Relaxed surfaces of Ca2Zn6Rh (R-3m)

Miller indices refer to the conventional cell with roughly a = 5.4 Å, c = 38.3 Å. A slab's termination, or an adsorbate's site, needn't be the most stable one. Unless it was free, the lattice is the bulk crystal's, which may come from another functional.

A (0001) slab with H added as an adsorbate (16 Ca, 1 H, 8 Rh and 48 Zn atoms), relaxed in r2SCAN with the first 42 atoms held:
73
Lattice="5.3489 9.2645 0 -5.3489 9.2645 0 0 0 27.855" pbc="T T F"
Zn 0 0.016 6.541
Zn 0 9.28 6.541
Ca -2.674 10.782 6.584
Ca 2.674 10.782 6.584
Ca 0 6.209 6.7
Ca 0 15.474 6.7
Zn 0 1.675 8.448
Zn 0 10.939 8.448
Zn -1.324 3.876 8.489
Zn 1.324 3.876 8.489
Zn -2.674 6.123 8.514
Zn 2.674 6.123 8.514
Zn -3.952 8.421 8.462
Zn -1.397 8.421 8.462
Zn 1.397 8.421 8.462
Zn 3.952 8.421 8.462
Zn -1.324 13.141 8.489
Zn 1.324 13.141 8.489
Zn 0 0.009 10.504
Ca 0 6.171 10.521
Zn 0 9.274 10.504
Ca -2.674 10.798 10.477
Ca 2.674 10.798 10.477
Ca 0 15.436 10.521
Rh -2.674 7.696 10.595
Rh 2.674 7.696 10.595
Zn -2.674 13.863 10.617
Zn 2.674 13.863 10.617
Rh 0 3.122 10.654
Rh 0 12.386 10.654
Zn -4.017 8.492 12.625
Zn -1.332 8.492 12.625
Zn 1.332 8.492 12.625
Zn 4.017 8.492 12.625
Zn 0 1.544 12.677
Zn -1.332 3.861 12.729
Zn 1.332 3.861 12.729
Zn -2.674 6.176 12.677
Zn 2.674 6.176 12.677
Zn 0 10.809 12.677
Zn -1.332 13.126 12.729
Zn 1.332 13.126 12.729
Zn -2.704 7.73 14.728
Zn 2.681 7.816 14.733
Rh 0.042 9.272 14.709
Rh 0.01 18.501 14.709
Zn 0.066 3.137 14.847
Rh 2.613 4.587 14.822
Rh -2.669 4.67 14.767
Ca 0.007 6.211 14.806
Ca -2.655 10.802 14.844
Zn 0.034 12.326 14.843
Ca -0.023 15.434 14.824
Ca 2.718 10.854 14.892
Zn -2.668 6.23 16.85
Zn 2.691 6.233 16.818
Zn -1.314 8.498 16.828
Zn -0.001 1.428 16.874
Zn -1.386 3.936 16.87
Zn -4.025 8.479 16.873
Zn 1.356 8.509 16.876
Zn 4.04 8.49 16.895
Zn 0.037 10.701 16.924
Zn -1.359 13.187 16.891
Zn 1.41 13.202 16.911
Zn 1.407 3.916 17.023
Ca 0 6.223 18.619
Ca 0.017 15.411 18.68
Zn -0.005 3.069 18.804
Ca -2.599 10.81 18.753
Ca 2.728 10.899 18.862
Zn 0.03 12.356 18.868
H -0.844 2.585 20.097

A (0001) slab with H added as an adsorbate (16 Ca, 1 H, 8 Rh and 48 Zn atoms), relaxed in r2SCAN with the first 42 atoms held:
73
Lattice="5.3489 9.2645 0 -5.3489 9.2645 0 0 0 27.855" pbc="T T F"
Zn 0 0.016 6.541
Zn 0 9.28 6.541
Ca -2.674 10.782 6.584
Ca 2.674 10.782 6.584
Ca 0 6.209 6.7
Ca 0 15.474 6.7
Zn 0 1.675 8.448
Zn 0 10.939 8.448
Zn -1.324 3.876 8.489
Zn 1.324 3.876 8.489
Zn -2.674 6.123 8.514
Zn 2.674 6.123 8.514
Zn -3.952 8.421 8.462
Zn -1.397 8.421 8.462
Zn 1.397 8.421 8.462
Zn 3.952 8.421 8.462
Zn -1.324 13.141 8.489
Zn 1.324 13.141 8.489
Zn 0 0.009 10.504
Ca 0 6.171 10.521
Zn 0 9.274 10.504
Ca -2.674 10.798 10.477
Ca 2.674 10.798 10.477
Ca 0 15.436 10.521
Rh -2.674 7.696 10.595
Rh 2.674 7.696 10.595
Zn -2.674 13.863 10.617
Zn 2.674 13.863 10.617
Rh 0 3.122 10.654
Rh 0 12.386 10.654
Zn -4.017 8.492 12.625
Zn -1.332 8.492 12.625
Zn 1.332 8.492 12.625
Zn 4.017 8.492 12.625
Zn 0 1.544 12.677
Zn -1.332 3.861 12.729
Zn 1.332 3.861 12.729
Zn -2.674 6.176 12.677
Zn 2.674 6.176 12.677
Zn 0 10.809 12.677
Zn -1.332 13.126 12.729
Zn 1.332 13.126 12.729
Zn -2.71 7.779 14.733
Zn 2.71 7.779 14.733
Rh 0 9.282 14.711
Rh 0 18.473 14.698
Zn 0 3.192 14.846
Rh -2.628 4.629 14.796
Rh 2.628 4.629 14.796
Ca 0 6.234 14.806
Zn 0 12.3 14.84
Ca 0 15.419 14.825
Ca -2.695 10.831 14.873
Ca 2.695 10.831 14.873
Zn 0 1.449 16.815
Zn -2.683 6.232 16.826
Zn 2.683 6.232 16.826
Zn -4.039 8.491 16.899
Zn -1.343 8.511 16.853
Zn 1.343 8.511 16.853
Zn 4.039 8.491 16.899
Zn 0 10.692 16.945
Zn -1.369 13.185 16.897
Zn 1.369 13.185 16.897
Zn -1.43 3.905 16.963
Zn 1.43 3.905 16.963
Ca 0 6.221 18.608
Ca 0 15.399 18.684
Zn 0 3.116 18.781
Ca -2.726 10.856 18.831
Ca 2.726 10.856 18.831
Zn 0 12.326 18.885
H 0 2.233 20.117

A (0001) slab with CO added as an adsorbate (1 C, 16 Ca, 1 O, 8 Rh and 48 Zn atoms), relaxed in r2SCAN with the first 42 atoms held:
74
Lattice="5.3489 9.2645 0 -5.3489 9.2645 0 0 0 27.855" pbc="T T F"
Zn 0 0.016 6.541
Zn 0 9.28 6.541
Ca -2.674 10.782 6.584
Ca 2.674 10.782 6.584
Ca 0 6.209 6.7
Ca 0 15.474 6.7
Zn 0 1.675 8.448
Zn 0 10.939 8.448
Zn -1.324 3.876 8.489
Zn 1.324 3.876 8.489
Zn -2.674 6.123 8.514
Zn 2.674 6.123 8.514
Zn -3.952 8.421 8.462
Zn -1.397 8.421 8.462
Zn 1.397 8.421 8.462
Zn 3.952 8.421 8.462
Zn -1.324 13.141 8.489
Zn 1.324 13.141 8.489
Zn 0 0.009 10.504
Ca 0 6.171 10.521
Zn 0 9.274 10.504
Ca -2.674 10.798 10.477
Ca 2.674 10.798 10.477
Ca 0 15.436 10.521
Rh -2.674 7.696 10.595
Rh 2.674 7.696 10.595
Zn -2.674 13.863 10.617
Zn 2.674 13.863 10.617
Rh 0 3.122 10.654
Rh 0 12.386 10.654
Zn -4.017 8.492 12.625
Zn -1.332 8.492 12.625
Zn 1.332 8.492 12.625
Zn 4.017 8.492 12.625
Zn 0 1.544 12.677
Zn -1.332 3.861 12.729
Zn 1.332 3.861 12.729
Zn -2.674 6.176 12.677
Zn 2.674 6.176 12.677
Zn 0 10.809 12.677
Zn -1.332 13.126 12.729
Zn 1.332 13.126 12.729
Zn -2.704 7.747 14.735
Zn 2.672 7.86 14.695
Rh 0.021 9.243 14.738
Rh -0.006 18.494 14.721
Zn -0.022 3.084 14.806
Rh -2.638 4.678 14.797
Ca 2.642 10.871 14.844
Rh -2.65 13.837 14.767
Ca -0.016 15.454 14.807
Ca -0.007 6.195 14.859
Ca -2.703 10.812 14.867
Zn -0.082 12.388 14.886
Zn 2.678 6.27 16.654
Zn 1.311 3.892 16.807
Zn -2.78 6.244 16.835
Zn -1.409 8.586 16.82
Zn -0.033 1.416 16.895
Zn -1.394 3.894 16.893
Zn -4.03 8.503 16.921
Zn 1.334 8.509 16.853
Zn 4.022 8.471 16.881
Zn -0.052 10.726 16.935
Zn 1.4 13.204 16.917
Zn -1.444 13.252 16.975
Zn -0.081 3.004 18.833
Ca 2.648 10.775 18.762
Zn 0.08 12.347 18.845
Ca -0.033 15.387 18.808
Ca -2.647 11.104 18.94
Ca 1.605 5.373 19.387
C -1.622 13.289 19.394
O -1.651 14.514 19.998

A (0001) slab with CO added as an adsorbate (1 C, 16 Ca, 1 O, 8 Rh and 48 Zn atoms), relaxed in r2SCAN with the first 42 atoms held:
74
Lattice="5.3489 9.2645 0 -5.3489 9.2645 0 0 0 27.855" pbc="T T F"
Zn 0 0.016 6.541
Zn 0 9.28 6.541
Ca -2.674 10.782 6.584
Ca 2.674 10.782 6.584
Ca 0 6.209 6.7
Ca 0 15.474 6.7
Zn 0 1.675 8.448
Zn 0 10.939 8.448
Zn -1.324 3.876 8.489
Zn 1.324 3.876 8.489
Zn -2.674 6.123 8.514
Zn 2.674 6.123 8.514
Zn -3.952 8.421 8.462
Zn -1.397 8.421 8.462
Zn 1.397 8.421 8.462
Zn 3.952 8.421 8.462
Zn -1.324 13.141 8.489
Zn 1.324 13.141 8.489
Zn 0 0.009 10.504
Ca 0 6.171 10.521
Zn 0 9.274 10.504
Ca -2.674 10.798 10.477
Ca 2.674 10.798 10.477
Ca 0 15.436 10.521
Rh -2.674 7.696 10.595
Rh 2.674 7.696 10.595
Zn -2.674 13.863 10.617
Zn 2.674 13.863 10.617
Rh 0 3.122 10.654
Rh 0 12.386 10.654
Zn -4.017 8.492 12.625
Zn -1.332 8.492 12.625
Zn 1.332 8.492 12.625
Zn 4.017 8.492 12.625
Zn 0 1.544 12.677
Zn -1.332 3.861 12.729
Zn 1.332 3.861 12.729
Zn -2.674 6.176 12.677
Zn 2.674 6.176 12.677
Zn 0 10.809 12.677
Zn -1.332 13.126 12.729
Zn 1.332 13.126 12.729
Zn 2.674 7.976 14.681
Rh 0.03 9.244 14.716
Rh 5.319 9.244 14.716
Zn 0.009 3.098 14.835
Rh -2.674 4.673 14.824
Ca 0.015 6.196 14.829
Zn -2.674 7.722 14.759
Ca -2.674 10.76 14.834
Zn -0.009 12.363 14.835
Rh -2.674 13.817 14.754
Ca -0.015 15.46 14.829
Ca 2.674 10.926 14.893
Zn 2.674 6.307 16.523
Zn 1.409 3.81 16.836
Zn -1.409 13.074 16.836
Zn 0.037 1.421 16.907
Zn -1.305 4.045 16.938
Zn -2.674 6.256 16.92
Zn -4.073 8.426 16.885
Zn -1.276 8.426 16.885
Zn 1.359 8.551 16.894
Zn 3.99 8.551 16.894
Zn -0.037 10.685 16.907
Zn 1.305 13.309 16.938
Ca 0.565 6.025 18.795
Ca 2.674 10.951 18.759
Ca -0.565 15.289 18.795
Zn 0.054 3.059 18.878
Ca -2.674 10.918 18.858
Zn -0.054 12.323 18.878
C -2.674 13.288 18.968
O 2.674 5.309 19.27

A (0001) slab with CO added as an adsorbate (1 C, 16 Ca, 1 O, 8 Rh and 48 Zn atoms), relaxed in r2SCAN with the first 42 atoms held:
74
Lattice="5.3489 9.2645 0 -5.3489 9.2645 0 0 0 27.855" pbc="T T F"
Zn 0 0.016 6.541
Zn 0 9.28 6.541
Ca -2.674 10.782 6.584
Ca 2.674 10.782 6.584
Ca 0 6.209 6.7
Ca 0 15.474 6.7
Zn 0 1.675 8.448
Zn 0 10.939 8.448
Zn -1.324 3.876 8.489
Zn 1.324 3.876 8.489
Zn -2.674 6.123 8.514
Zn 2.674 6.123 8.514
Zn -3.952 8.421 8.462
Zn -1.397 8.421 8.462
Zn 1.397 8.421 8.462
Zn 3.952 8.421 8.462
Zn -1.324 13.141 8.489
Zn 1.324 13.141 8.489
Zn 0 0.009 10.504
Ca 0 6.171 10.521
Zn 0 9.274 10.504
Ca -2.674 10.798 10.477
Ca 2.674 10.798 10.477
Ca 0 15.436 10.521
Rh -2.674 7.696 10.595
Rh 2.674 7.696 10.595
Zn -2.674 13.863 10.617
Zn 2.674 13.863 10.617
Rh 0 3.122 10.654
Rh 0 12.386 10.654
Zn -4.017 8.492 12.625
Zn -1.332 8.492 12.625
Zn 1.332 8.492 12.625
Zn 4.017 8.492 12.625
Zn 0 1.544 12.677
Zn -1.332 3.861 12.729
Zn 1.332 3.861 12.729
Zn -2.674 6.176 12.677
Zn 2.674 6.176 12.677
Zn 0 10.809 12.677
Zn -1.332 13.126 12.729
Zn 1.332 13.126 12.729
Zn -2.74 7.731 14.723
Zn 2.571 7.769 14.747
Rh 0.055 9.226 14.725
Rh -5.31 9.272 14.702
Rh 2.656 4.645 14.756
Zn 0.017 12.363 14.835
Rh 2.649 13.931 14.775
Ca -0.038 15.45 14.825
Zn 0.019 3.073 14.851
Ca -0.031 6.179 14.854
Ca -2.663 10.814 14.867
Ca 2.682 10.829 14.886
Zn 2.683 6.219 16.812
Zn 4.055 8.433 16.783
Zn -1.355 8.493 16.802
Zn -0.025 1.409 16.92
Zn -1.408 3.938 16.892
Zn 1.374 3.962 16.904
Zn -2.698 6.235 16.864
Zn -4.023 8.479 16.902
Zn -0.028 10.711 16.886
Zn -1.413 13.186 16.877
Zn 1.382 13.204 16.916
Zn 1.318 8.541 16.998
Ca 0.054 6.229 18.742
Ca -0.082 15.424 18.694
Zn -0.038 3.076 18.806
Ca -2.698 10.869 18.79
Zn -0.031 12.36 18.811
Ca 2.61 10.727 18.89
C 1.5 8.126 19.336
O 2.17 8.814 20.074

A (0001) slab with CO added as an adsorbate (1 C, 16 Ca, 1 O, 8 Rh and 48 Zn atoms), relaxed in r2SCAN with the first 42 atoms held:
74
Lattice="5.3489 9.2645 0 -5.3489 9.2645 0 0 0 27.855" pbc="T T F"
Zn 0 0.016 6.541
Zn 0 9.28 6.541
Ca -2.674 10.782 6.584
Ca 2.674 10.782 6.584
Ca 0 6.209 6.7
Ca 0 15.474 6.7
Zn 0 1.675 8.448
Zn 0 10.939 8.448
Zn -1.324 3.876 8.489
Zn 1.324 3.876 8.489
Zn -2.674 6.123 8.514
Zn 2.674 6.123 8.514
Zn -3.952 8.421 8.462
Zn -1.397 8.421 8.462
Zn 1.397 8.421 8.462
Zn 3.952 8.421 8.462
Zn -1.324 13.141 8.489
Zn 1.324 13.141 8.489
Zn 0 0.009 10.504
Ca 0 6.171 10.521
Zn 0 9.274 10.504
Ca -2.674 10.798 10.477
Ca 2.674 10.798 10.477
Ca 0 15.436 10.521
Rh -2.674 7.696 10.595
Rh 2.674 7.696 10.595
Zn -2.674 13.863 10.617
Zn 2.674 13.863 10.617
Rh 0 3.122 10.654
Rh 0 12.386 10.654
Zn -4.017 8.492 12.625
Zn -1.332 8.492 12.625
Zn 1.332 8.492 12.625
Zn 4.017 8.492 12.625
Zn 0 1.544 12.677
Zn -1.332 3.861 12.729
Zn 1.332 3.861 12.729
Zn -2.674 6.176 12.677
Zn 2.674 6.176 12.677
Zn 0 10.809 12.677
Zn -1.332 13.126 12.729
Zn 1.332 13.126 12.729
Zn -2.674 7.794 14.677
Zn 2.674 7.763 14.745
Rh 0.002 9.255 14.709
Rh -0.002 18.519 14.709
Zn -0.024 3.086 14.839
Rh 2.674 4.674 14.804
Ca 0.013 6.179 14.82
Zn 0.024 12.35 14.839
Rh 2.674 13.852 14.763
Ca -0.013 15.444 14.82
Ca 2.674 10.81 14.892
Ca -2.674 10.863 14.875
Zn -2.674 6.122 16.669
Zn -4.128 8.513 16.757
Zn -1.22 8.513 16.757
Zn -0.028 1.461 16.924
Zn -1.377 3.88 16.934
Zn 1.371 3.953 16.908
Zn 2.674 6.249 16.888
Zn 1.36 8.501 16.903
Zn 3.989 8.501 16.903
Zn 0.028 10.726 16.924
Zn 1.377 13.145 16.934
Zn -1.371 13.218 16.908
C -2.674 7.711 17.971
Ca 2.674 10.872 18.832
Zn 0.076 3.064 18.877
Ca -0.716 6.4 18.903
Zn -0.076 12.328 18.877
Ca 0.716 15.664 18.903
Ca -2.674 10.052 18.976
O -2.674 7.648 19.415

A (0001) slab (16 Ca, 8 Rh and 48 Zn atoms), relaxed in r2SCAN with the first 42 atoms held:
72
Lattice="5.3489 9.2645 0 -5.3489 9.2645 0 0 0 27.855" pbc="T T F"
Zn 0 0.016 6.541
Zn 0 9.28 6.541
Ca -2.674 10.782 6.584
Ca 2.674 10.782 6.584
Ca 0 6.209 6.7
Ca 0 15.474 6.7
Zn 0 1.675 8.448
Zn 0 10.939 8.448
Zn -1.324 3.876 8.489
Zn 1.324 3.876 8.489
Zn -2.674 6.123 8.514
Zn 2.674 6.123 8.514
Zn -3.952 8.421 8.462
Zn -1.397 8.421 8.462
Zn 1.397 8.421 8.462
Zn 3.952 8.421 8.462
Zn -1.324 13.141 8.489
Zn 1.324 13.141 8.489
Zn 0 0.009 10.504
Ca 0 6.171 10.521
Zn 0 9.274 10.504
Ca -2.674 10.798 10.477
Ca 2.674 10.798 10.477
Ca 0 15.436 10.521
Rh -2.674 7.696 10.595
Rh 2.674 7.696 10.595
Zn -2.674 13.863 10.617
Zn 2.674 13.863 10.617
Rh 0 3.122 10.654
Rh 0 12.386 10.654
Zn -4.017 8.492 12.625
Zn -1.332 8.492 12.625
Zn 1.332 8.492 12.625
Zn 4.017 8.492 12.625
Zn 0 1.544 12.677
Zn -1.332 3.861 12.729
Zn 1.332 3.861 12.729
Zn -2.674 6.176 12.677
Zn 2.674 6.176 12.677
Zn 0 10.809 12.677
Zn -1.332 13.126 12.729
Zn 1.332 13.126 12.729
Zn -2.674 7.755 14.731
Zn 2.675 7.753 14.731
Rh -0.001 9.245 14.713
Rh 0.001 18.51 14.712
Zn 0.001 3.082 14.847
Rh -2.674 4.647 14.77
Rh 2.675 4.647 14.77
Ca 0 6.181 14.832
Zn 0 12.345 14.846
Ca 0.001 15.445 14.833
Ca -2.674 10.818 14.877
Ca 2.675 10.818 14.877
Zn -2.672 6.222 16.845
Zn 2.675 6.223 16.845
Zn 0.001 1.419 16.919
Zn -1.392 3.925 16.902
Zn 1.395 3.925 16.902
Zn -4.024 8.476 16.87
Zn -1.324 8.477 16.871
Zn 1.326 8.477 16.87
Zn 4.024 8.478 16.871
Zn 0.002 10.684 16.919
Zn -1.393 13.189 16.901
Zn 1.395 13.189 16.901
Ca 0 6.141 18.677
Ca 0.001 15.404 18.676
Zn 0.001 3.077 18.845
Ca -2.673 10.853 18.808
Ca 2.675 10.854 18.809
Zn 0.001 12.342 18.845
